Relaxed structures: P63/mmc La(0001) on I41md TaP(001)

7 cells of La(0001) on 8 of TaP(001), with [1-100] along [010]; the film is strained by +2.1% and +1.1% in the plane and −1.7% along its normal. The learned potential PET-MAD placed the film on the substrate, for up to three pairs of terminations. DFT then relaxed up to 6 Å on each side of the interface, with the rest of the substrate held and the rest of the film rigid, and the same atoms of each slab alone.

The interface (La28P40Ta40), relaxed in r2SCAN+rVV10:
108
Lattice="-6.6354 0 0 -3.3177 -13.2708 0 0 0 38.4" pbc="T T F"
P -8.29 -11.624 7.546
P -4.973 -11.624 7.546
P -8.29 -8.306 7.546
P -4.973 -8.306 7.546
P -4.973 -4.989 7.546
P -1.655 -4.989 7.546
P -4.973 -1.671 7.546
P -1.655 -1.671 7.546
Ta -6.629 -9.966 8.461
Ta -3.311 -9.966 8.461
Ta -6.629 -6.649 8.461
Ta -3.311 -6.649 8.461
Ta -6.629 -3.331 8.461
Ta -3.311 -3.331 8.461
Ta -6.629 -0.013 8.461
Ta -3.311 -0.013 8.461
P -6.633 -11.622 10.399
P -3.315 -11.622 10.399
P -6.633 -8.305 10.399
P -3.315 -8.305 10.399
P -6.633 -4.987 10.399
P -3.315 -4.987 10.399
P -6.633 -1.669 10.399
P -3.315 -1.669 10.399
Ta -8.293 -9.963 11.366
Ta -4.976 -9.963 11.366
Ta -8.293 -6.646 11.366
Ta -4.975 -6.646 11.366
Ta -4.976 -3.328 11.366
Ta -1.658 -3.328 11.366
Ta -4.976 -0.01 11.366
Ta -1.658 -0.01 11.366
P -6.635 -9.953 13.241
P -3.318 -9.953 13.241
P -6.635 -6.635 13.241
P -3.318 -6.635 13.241
P -6.635 -3.318 13.241
P -3.318 -3.318 13.241
P -3.318 0 13.241
P 0 0 13.241
Ta -8.294 -11.612 14.185
Ta -4.976 -11.612 14.185
Ta -8.294 -8.294 14.185
Ta -4.976 -8.294 14.185
Ta -4.976 -4.976 14.185
Ta -1.659 -4.976 14.185
Ta -4.976 -1.659 14.185
Ta -1.659 -1.659 14.185
P -8.294 -9.959 16.072
P -4.976 -9.956 16.07
P -4.976 -6.632 16.07
P -1.659 -6.63 16.072
P -4.977 -3.316 16.083
P -1.658 -3.318 16.085
P -4.976 0 16.085
P -1.66 -0.002 16.083
Ta -6.634 -11.608 17.026
Ta -3.32 -11.611 17.027
Ta -6.642 -8.295 17.001
Ta -3.31 -8.294 16.998
Ta -6.634 -4.981 17.026
Ta -3.319 -4.978 17.026
Ta -6.636 -1.658 17.035
Ta -3.318 -1.66 17.036
P -8.289 -11.597 18.944
P -4.979 -11.599 18.948
P -8.293 -8.294 18.938
P -4.973 -8.293 18.901
P -4.98 -4.989 18.947
P -1.653 -4.989 18.944
P -4.977 -1.658 18.955
P -1.66 -1.659 18.956
Ta -6.63 -13.253 19.795
Ta -3.323 -13.251 19.799
Ta -6.631 -9.905 19.771
Ta -3.319 -9.928 19.755
Ta -6.633 -6.68 19.77
Ta -3.319 -6.659 19.754
Ta -6.629 -3.334 19.797
Ta -3.325 -3.339 19.795
La -8.523 -8.303 22.136
La -8.224 -11.709 22.163
La -4.97 -11.124 22.17
La -4.976 -5.488 22.173
La -1.597 -4.869 22.163
La -4.981 -1.835 22.159
La -1.682 -1.489 22.161
La -6.306 -8.324 25.113
La -6.293 -12.263 25.43
La -2.937 -10.164 25.447
La -2.94 -6.454 25.427
La -6.296 -4.364 25.428
La -3.019 -2.76 25.45
La -6.301 -0.61 25.451
La -8.518 -12.108 28.395
La -5.2 -10.212 28.395
La -8.518 -8.316 28.395
La -5.2 -6.42 28.395
La -1.882 -4.524 28.395
La -5.2 -2.629 28.395
La -1.882 -0.733 28.395
La -4.101 -12.101 31.126
La -7.419 -10.206 31.126
La -4.101 -8.31 31.126
La -7.419 -6.414 31.126
La -4.101 -4.518 31.126
La -0.783 -2.622 31.126
La -4.101 -0.727 31.126

The strained slab of P63/mmc La(0001) alone (La28), relaxed in r2SCAN+rVV10:
28
Lattice="-6.6354 0 0 -3.3177 -13.2708 0 0 0 21.6" pbc="T T F"
La -8.425 -12.168 6.467
La -5.108 -10.273 6.467
La -8.425 -8.377 6.467
La -5.108 -6.481 6.467
La -1.79 -4.585 6.467
La -5.108 -2.689 6.467
La -1.79 -0.793 6.467
La -6.24 -12.185 9.267
La -2.922 -10.289 9.267
La -6.24 -8.393 9.267
La -2.922 -6.498 9.267
La -6.24 -4.602 9.267
La -2.922 -2.706 9.267
La -6.24 -0.81 9.267
La -8.38 -12.199 12.334
La -5.062 -10.303 12.334
La -8.38 -8.408 12.334
La -5.062 -6.512 12.334
La -1.745 -4.616 12.334
La -5.062 -2.72 12.334
La -1.745 -0.824 12.334
La -3.964 -12.193 15.066
La -7.281 -10.297 15.066
La -3.963 -8.401 15.066
La -7.281 -6.505 15.066
La -3.963 -4.609 15.066
La -7.281 -2.714 15.066
La -3.964 -0.818 15.066
